Relaxed structures from a DFT study of these cases:
- the reaction Mn(acac)* + Cl* + Hacac(g) → Mn(acac)2* + HCl(g) at a top Mn atom (originally bonded to 5 Cl) on MnCl2(10-14)
- a top Mn atom (originally bonded to 5 Cl) carrying 1 acac (the surface has 1 Cl fewer) on MnCl2(10-14)
- the etch reaction MnCl2(s) + 2 Hacac(g) → Mn(acac)2(g) + 2 HCl(g) of bulk MnCl2 (R-3m)
- the reaction Mn* + 2 Cl* + 2 Hacac(g) → Mn vacancy + Mn(acac)2(g) + 2 HCl(g) at a top Mn atom (originally bonded to 5 Cl) on MnCl2(10-14)
- a top Mn atom (originally bonded to 5 Cl) carrying 2 acac (the surface has 2 Cl fewer) on MnCl2(10-14)
- the reaction Mn(acac)2* → Mn vacancy + Mn(acac)2(g) at a top Mn atom (originally bonded to 5 Cl) on MnCl2(10-14)
- the reaction Mn* + 2 Cl* → Mn vacancy + MnCl2(g) at a top Mn atom (originally bonded to 5 Cl) on MnCl2(10-14)

They can include metastable forms and reference structures, such as a clean host or a free molecule. Learned potentials proposed many of the starting structures, and made any amorphous part.

A slab (C10Cl46H14Mn24O4, net moment 120 μB), relaxed in r2SCAN+rVV10 with the first 18 atoms held:
98
Lattice="13.1473 0 0 5.2802 12.0403 0 0 0 27.5" pbc="T T F"
Cl 13.055 0.14 6
Cl 2.979 2.147 6
Cl 6.051 4.154 6
Cl 9.121 6.161 6
Cl 12.193 8.168 6
Cl 15.264 10.174 6
Cl 8.175 0.903 6.336
Cl 11.246 2.909 6.336
Cl 14.317 4.916 6.336
Cl 4.241 6.923 6.336
Cl 7.312 8.93 6.336
Cl 10.383 10.937 6.336
Mn 10.707 0.38 6.488
Mn 13.779 2.386 6.488
Mn 3.703 4.393 6.488
Mn 6.774 6.4 6.488
Mn 9.845 8.407 6.488
Mn 12.916 10.414 6.488
Mn 8.011 1.145 8.839
Mn 11.1 3.126 8.836
Mn 14.169 5.138 8.837
Mn 4.082 7.152 8.828
Mn 7.159 9.167 8.827
Mn 10.231 11.194 8.831
Cl 10.528 0.657 8.931
Cl 5.538 1.594 8.923
Cl 13.599 2.651 8.936
Cl 8.62 3.588 8.861
Cl 3.511 4.659 8.928
Cl 11.687 5.583 8.852
Cl 6.583 6.673 8.915
Cl 14.753 7.59 8.902
Cl 9.667 8.699 8.915
Cl 4.677 9.598 8.887
Cl 12.745 10.706 8.921
Cl 7.745 11.619 8.893
Cl 9.101 6.206 11.309
Cl 12.2 8.2 11.341
Cl 7.973 1.264 11.409
Cl 11.013 3.264 11.4
Mn 8.527 3.713 11.403
Cl 6.034 4.165 11.353
Cl 14.067 5.24 11.403
Mn 11.599 5.716 11.382
Cl 4.017 7.224 11.384
Cl 7.118 9.206 11.367
Mn 4.657 9.668 11.442
Cl 15.287 10.19 11.411
Cl 10.206 11.263 11.368
Mn 7.685 11.716 11.434
Mn 5.438 1.673 11.519
Mn 14.705 7.682 11.471
Cl 13.067 0.041 11.581
Cl 2.955 2.127 11.608
Mn 8.906 6.53 13.732
Mn 5.819 4.422 13.783
Mn 12.077 8.472 13.768
Mn 15.269 10.577 13.817
Cl 8.427 4.002 13.901
Cl 11.418 5.935 13.877
Cl 7.796 11.645 13.88
Cl 5.518 1.912 13.996
Cl 14.501 7.847 13.953
Cl 4.412 9.621 13.987
O 13.579 2.047 14.207
Mn 2.705 2.2 14.202
Cl 3.482 4.573 14.249
Mn 5.339 11.99 14.231
O 11.062 0.328 14.336
Cl 6.573 6.679 14.324
Cl 12.918 10.717 14.299
Cl 9.753 8.711 14.365
H 13.918 4.59 14.792
H 8.583 1.217 14.869
C 10.703 1.357 15.049
C 12.835 2.762 14.971
C 11.502 2.465 15.318
C 13.464 3.974 15.571
C 9.34 1.292 15.653
H 11.03 3.209 15.942
O 2.623 1.759 16.141
H 12.759 4.576 16.137
H 14.269 3.639 16.232
O 5.638 11.962 16.215
H 9.26 0.388 16.264
H 9.119 2.161 16.266
H 5.174 0.929 16.71
H 5.93 9.319 16.731
C 3.074 0.922 16.989
C 6.409 11.363 17.029
C 7.665 11.832 17.446
C 4.463 1.175 17.504
C 5.924 10.04 17.555
H 4.581 2.238 17.722
H 4.888 10.136 17.884
H 8.186 11.219 18.169
H 4.701 0.583 18.385
H 6.538 9.653 18.364

A slab (C10Cl46H14Mn24O4, net moment 120 μB), relaxed in r2SCAN+rVV10 with the first 18 atoms held:
98
Lattice="13.1473 0 0 5.2802 12.0403 0 0 0 27.5" pbc="T T F"
Cl 13.055 0.14 6
Cl 2.979 2.147 6
Cl 6.051 4.154 6
Cl 9.121 6.161 6
Cl 12.193 8.168 6
Cl 15.264 10.174 6
Cl 8.175 0.903 6.336
Cl 11.246 2.909 6.336
Cl 14.317 4.916 6.336
Cl 4.241 6.923 6.336
Cl 7.312 8.93 6.336
Cl 10.383 10.937 6.336
Mn 10.707 0.38 6.488
Mn 13.779 2.386 6.488
Mn 3.703 4.393 6.488
Mn 6.774 6.4 6.488
Mn 9.845 8.407 6.488
Mn 12.916 10.414 6.488
Mn 8.023 1.104 8.783
Mn 11.128 3.117 8.817
Mn 14.19 5.15 8.831
Cl 11.676 5.572 8.844
Mn 4.074 7.23 8.836
Mn 10.204 11.173 8.835
Cl 10.526 0.637 8.928
Cl 5.569 1.592 8.937
Cl 13.621 2.649 8.922
Cl 8.617 3.542 8.898
Cl 3.536 4.691 8.929
Cl 6.581 6.681 8.927
Cl 14.733 7.596 8.925
Cl 9.637 8.689 8.922
Mn 7.114 9.179 8.859
Cl 12.736 10.685 8.922
Cl 7.747 11.621 8.935
Cl 4.689 9.635 8.976
Cl 11.073 3.212 11.346
Cl 12.134 8.149 11.316
Cl 7.996 1.131 11.402
Mn 8.606 3.693 11.41
Cl 14.082 5.199 11.374
Mn 11.615 5.678 11.37
Cl 4.004 7.291 11.385
Cl 7.111 9.225 11.445
Cl 15.317 10.127 11.441
Cl 10.208 11.263 11.366
Mn 5.38 1.694 11.486
Cl 6.135 4.128 11.478
Cl 9.092 6.154 11.484
Mn 14.66 7.636 11.534
Mn 7.706 11.704 11.514
Cl 13.1 0.15 11.568
Cl 2.967 2.142 11.583
Mn 4.686 9.743 11.803
Mn 14.231 11.518 13.053
H 5.284 7.576 13.835
Mn 11.952 8.355 13.76
Cl 8.646 3.595 13.852
Cl 11.544 5.76 13.885
Cl 14.294 7.765 13.95
O 4.872 10.201 13.876
Cl 5.589 1.754 13.968
Mn 6.036 4.177 13.983
Mn 9.098 6.138 13.975
Cl 7.805 11.737 13.963
Mn 13.137 0.304 14.117
Cl 3.704 4.631 14.131
H 3.574 7.909 14.091
Cl 10.587 0.595 14.2
Mn 2.966 2.219 14.212
Cl 12.41 10.701 14.239
Cl 9.645 8.448 14.421
O 14.024 2.25 14.642
C 4.559 7.96 14.554
H 11.661 3.155 14.797
C 4.869 9.37 14.882
Cl 7.048 6.004 15.224
H 4.56 7.315 15.426
C 13.584 2.873 15.697
C 12.111 3.095 15.785
O 0.033 0.019 16.122
O 3.279 2.225 16.215
C 5.122 9.7 16.206
H 11.666 2.24 16.304
H 11.88 3.995 16.353
C 14.376 3.277 16.765
C 5.346 10.974 16.764
H 5.132 8.867 16.893
C 2.565 2.907 17.006
H 13.875 3.837 17.543
H 3.938 4.125 18.054
C 5.65 11.087 18.229
C 3.22 3.333 18.287
H 6.674 11.452 18.336
H 3.789 2.499 18.698
H 18.143 11.836 18.676
H 5.551 10.141 18.757
H 2.512 3.707 19.024

A slab (C10Cl46H14Mn24O4, net moment 120 μB), relaxed in r2SCAN+rVV10 with the first 18 atoms held:
98
Lattice="13.1473 0 0 5.2802 12.0403 0 0 0 27.5" pbc="T T F"
Cl 13.055 0.14 6
Cl 2.979 2.147 6
Cl 6.051 4.154 6
Cl 9.121 6.161 6
Cl 12.193 8.168 6
Cl 15.264 10.174 6
Cl 8.175 0.903 6.336
Cl 11.246 2.909 6.336
Cl 14.317 4.916 6.336
Cl 4.241 6.923 6.336
Cl 7.312 8.93 6.336
Cl 10.383 10.937 6.336
Mn 10.707 0.38 6.488
Mn 13.779 2.386 6.488
Mn 3.703 4.393 6.488
Mn 6.774 6.4 6.488
Mn 9.845 8.407 6.488
Mn 12.916 10.414 6.488
Mn 8.031 1.124 8.833
Mn 11.099 3.139 8.817
Cl 8.609 3.586 8.822
Mn 14.166 5.156 8.839
Mn 4.074 7.168 8.841
Mn 7.15 9.166 8.831
Mn 10.239 11.169 8.824
Cl 10.538 0.652 8.936
Cl 5.547 1.573 8.886
Cl 13.594 2.656 8.934
Cl 3.504 4.664 8.921
Cl 11.685 5.592 8.862
Cl 6.58 6.679 8.916
Cl 14.755 7.604 8.932
Cl 9.669 8.689 8.916
Cl 12.759 10.691 8.926
Cl 7.749 11.611 8.912
Cl 4.68 9.616 8.961
Mn 8.495 3.736 11.34
Cl 5.991 4.147 11.296
Cl 9.097 6.202 11.327
Cl 7.979 1.275 11.389
Cl 10.985 3.267 11.36
Cl 14.076 5.232 11.403
Mn 11.613 5.715 11.412
Cl 4.031 7.184 11.391
Cl 12.21 8.169 11.38
Cl 7.142 9.202 11.375
Cl 10.23 11.248 11.361
Mn 5.488 1.643 11.45
Cl 2.966 2.103 11.477
Mn 14.728 7.699 11.525
Mn 4.648 9.667 11.546
Mn 7.718 11.644 11.462
Cl 15.344 10.135 11.637
Cl 13.141 0.1 11.769
Mn 5.805 4.468 13.717
Mn 8.916 6.476 13.759
Mn 12.08 8.492 13.81
Mn 2.888 2.178 13.938
Cl 8.281 3.957 13.856
Cl 11.406 5.837 13.91
Cl 7.935 11.677 13.942
Cl 5.426 1.893 13.968
H 10.31 2.559 13.961
Cl 14.481 7.719 14.039
Cl 4.686 9.495 14.008
Cl 3.461 4.546 14.203
Cl 12.866 10.702 14.175
Cl 6.581 6.667 14.34
Mn 15.36 10.213 14.254
Mn 5.421 11.921 14.343
Cl 9.745 8.642 14.399
O 11.127 0.046 14.458
H 11.952 2.472 14.505
C 10.921 2.358 14.84
O 1.085 1.933 14.957
H 13.657 4.441 15.127
C 10.65 0.958 15.255
H 10.687 3.094 15.606
C 13.838 2.527 16.056
C 13.919 4.019 16.099
H 14.942 4.338 16.313
O 15.254 10.339 16.293
C 9.932 0.669 16.405
O 5.529 11.659 16.354
H 13.265 4.429 16.866
C 14.946 11.408 16.891
H 9.585 1.507 16.994
C 13.348 1.846 17.156
C 13.201 0.443 17.284
H 13.06 2.448 18.007
H 13.209 10.931 17.993
C 14.232 11.256 18.202
H 17.46 11.04 18.466
C 18.093 11.913 18.618
H 8.915 0.141 18.775
H 14.706 10.467 18.786
H 5.853 11.576 19.126
H 12.316 0.603 19.254

A molecule (C10H14MnO4, net moment 5 μB), relaxed in r2SCAN+rVV10:
29
C10H14MnO4
Mn 0.002 0.004 0.004
O -0.207 1.992 0.223
C -1.177 2.703 -0.191
C -1.076 4.171 0.11
C -2.297 2.221 -0.886
C -2.528 0.883 -1.238
C -3.78 0.528 -1.988
O -1.752 -0.09 -0.975
H -1.926 4.738 -0.263
H -0.156 4.561 -0.329
H -0.993 4.307 1.19
H -3.045 2.944 -1.178
H -4.343 -0.208 -1.411
H -3.506 0.048 -2.929
H -4.411 1.39 -2.19
O 0.302 -1.156 1.62
C 1.258 -1.975 1.798
C 1.237 -2.718 3.104
C 2.296 -2.222 0.887
C 2.447 -1.608 -0.366
C 3.619 -1.983 -1.229
O 1.662 -0.736 -0.857
H 1.251 -1.997 3.923
H 2.072 -3.407 3.212
H 0.297 -3.268 3.184
H 3.043 -2.948 1.174
H 4.26 -2.731 -0.77
H 4.202 -1.085 -1.444
H 3.249 -2.356 -2.186
